Relaxed structures from a DFT study of an adlayer of MoCp on Si-terminated tetragonal MoSi2(112)

They can include metastable forms and reference structures, such as a clean host or a free molecule. Learned potentials proposed many of the starting structures, and made any amorphous part.

A slab (C40H40Mo40Si80), relaxed in rev-vdW-DF2 with the first 64 atoms held:
200
Lattice="12.8556 0 0 -0.0108 12.8556 0 0 0 27.5" pbc="T T F"
Si 0.033 0.033 6
Si 6.461 0.033 6
Si 3.244 3.247 6
Si 9.672 3.247 6
Si 0.028 6.461 6
Si 6.456 6.461 6
Si 3.239 9.675 6
Si 9.667 9.675 6
Si 4.03 0.817 6.673
Si 10.458 0.817 6.673
Si 0.814 4.031 6.673
Si 7.242 4.031 6.673
Si 4.025 7.245 6.673
Si 10.453 7.245 6.673
Si 0.808 10.459 6.673
Si 7.236 10.459 6.673
Mo 1.63 1.631 7.321
Mo 8.058 1.631 7.321
Mo 4.841 4.845 7.321
Mo 11.269 4.845 7.321
Mo 1.624 8.059 7.321
Mo 8.052 8.059 7.321
Mo 4.836 11.273 7.321
Mo 11.263 11.273 7.321
Si 5.657 2.445 7.968
Si 12.085 2.445 7.968
Si 2.44 5.659 7.968
Si 8.868 5.659 7.968
Si 5.652 8.873 7.968
Si 12.079 8.873 7.968
Si 2.435 12.087 7.968
Si 8.863 12.087 7.968
Si 0.015 0.015 8.641
Si 6.443 0.015 8.641
Si 3.226 3.229 8.641
Si 9.654 3.229 8.641
Si 0.01 6.443 8.641
Si 6.438 6.443 8.641
Si 3.221 9.657 8.641
Si 9.649 9.657 8.641
Mo 4.042 0.829 9.289
Mo 10.47 0.829 9.289
Mo 0.826 4.043 9.289
Mo 7.253 4.043 9.289
Mo 4.037 7.257 9.289
Mo 10.465 7.257 9.289
Mo 0.82 10.471 9.289
Mo 7.248 10.471 9.289
Si 1.642 1.643 9.937
Si 8.069 1.643 9.937
Si 4.853 4.857 9.937
Si 11.281 4.857 9.937
Si 1.636 8.071 9.937
Si 8.064 8.071 9.937
Si 4.847 11.285 9.937
Si 11.275 11.285 9.937
Si 5.639 2.427 10.609
Si 12.066 2.427 10.609
Si 2.422 5.641 10.609
Si 8.85 5.641 10.609
Si 5.633 8.855 10.609
Si 12.061 8.855 10.609
Si 2.417 12.069 10.609
Si 8.845 12.069 10.609
Mo 0.027 0.012 11.229
Mo 6.45 0.026 11.21
Mo 3.229 9.658 11.242
Mo 3.234 3.233 11.263
Mo 9.645 3.234 11.33
Mo 0.004 6.444 11.258
Mo 6.451 6.451 11.273
Mo 9.655 9.661 11.259
Si 10.468 0.824 11.828
Si 4.052 0.824 11.891
Si 0.828 4.043 11.908
Si 4.043 7.27 11.915
Si 10.454 7.258 11.93
Si 0.843 10.459 11.894
Si 7.247 10.463 11.895
Si 7.253 4.066 11.982
Si 11.281 11.239 12.532
Si 1.646 1.598 12.578
Si 8.005 1.607 12.632
Si 4.82 4.862 12.591
Si 11.276 4.855 12.647
Si 1.636 8.076 12.594
Si 8.045 8.055 12.633
Si 4.833 11.268 12.574
Mo 2.438 12.042 13.133
Mo 8.845 12.078 13.128
Mo 5.617 2.434 13.168
Mo 12.078 2.379 13.166
Mo 2.394 5.648 13.154
Mo 5.62 8.881 13.163
Mo 12.056 8.854 13.161
Mo 8.855 5.62 13.286
Si 6.442 0.046 13.798
Si 9.818 3.198 13.93
Si 0.084 6.532 13.922
Si 0.086 12.81 13.89
Si 3.221 3.227 13.953
Si 9.68 9.719 14.019
Si 6.434 6.531 14.061
Si 3.282 9.728 14.092
Si 10.562 0.607 14.254
Si 3.931 0.782 14.407
Si 0.778 3.857 14.442
Si 3.899 7.22 14.436
Si 0.754 10.352 14.419
Si 7.159 10.46 14.418
Si 10.34 7.24 14.488
Si 7.007 4.102 14.584
Mo 11.284 11.252 15.099
Mo 4.89 11.404 15.142
Mo 1.586 1.431 15.17
Mo 4.648 4.865 15.166
Mo 1.626 8.107 15.2
Mo 7.991 8.18 15.219
Mo 11.415 4.975 15.295
H 8.3 0.975 15.476
Mo 8.911 3.859 16.056
C 8.422 1.655 16.316
H 2.342 3.474 16.325
H 5.522 0.126 16.364
H 5.356 8.507 16.537
H 9.151 11.112 16.497
H 2.024 11.599 16.5
H 12.268 12.445 16.518
C 0.332 0.185 16.628
H 6.347 2.318 16.627
C 3.175 4.05 16.689
H 2.381 6.124 16.722
H 0.588 7.022 16.701
H 10.591 1.481 16.783
C 12.679 6.246 16.774
C 6.386 8.365 16.844
H 3.755 10.775 16.774
C 1.658 12.58 16.769
C 3.2 5.443 16.87
H 6.692 6.129 16.857
H 11.461 9.688 16.869
C 9.633 1.929 17.014
C 7.372 2.353 16.96
C 11.297 6.531 16.97
C 7.065 7.122 17.029
H 10.865 7.527 16.978
C 0.281 1.522 17.094
H 12.259 2.14 17.073
H 4.654 2.452 17.09
C 4.431 3.512 17.062
C 0.079 4.896 17.118
C 7.314 9.413 17.124
H 1.024 10.078 17.063
C 9.989 11.396 17.135
H 1.05 4.439 17.194
H 3.487 8.95 17.16
H 7.089 10.474 17.184
C 5.504 12.241 17.2
C 4.49 5.797 17.334
C 2.436 0.768 17.356
C 10.681 5.303 17.418
C 8.384 7.414 17.422
C 11.19 10.631 17.371
C 4.591 11.136 17.417
C 11.722 4.324 17.535
C 5.247 4.606 17.456
C 8.553 8.813 17.468
C 1.259 9.101 17.468
C 1.561 1.856 17.596
H 4.811 6.789 17.607
C 2.579 8.547 17.593
H 3.475 0.689 17.663
H 9.113 6.705 17.745
H 6.266 4.56 17.798
H 9.444 9.332 17.797
H 9.718 5.206 17.926
H 11.623 3.365 18.014
C 9.307 2.748 18.126
H 1.821 2.757 18.139
C 7.917 3.029 18.084
C 9.848 12.278 18.238
H 8.994 0.05 18.418
C 6.159 12.49 18.418
C 0.46 8.492 18.492
H 6.907 0.412 18.59
C 11.781 11.13 18.563
C 2.555 7.654 18.698
H 12.263 8.676 18.678
H 7.389 3.6 18.843
C 4.712 10.741 18.764
H 9.97 3.097 18.911
H 12.736 10.83 18.981
H 3.401 7.106 19.101
C 10.943 12.123 19.095
C 1.257 7.62 19.232
H 4.166 9.927 19.233
C 5.672 11.568 19.369
H 11.131 12.686 20.008
H 0.929 7.011 20.074
H 6.029 11.476 20.393
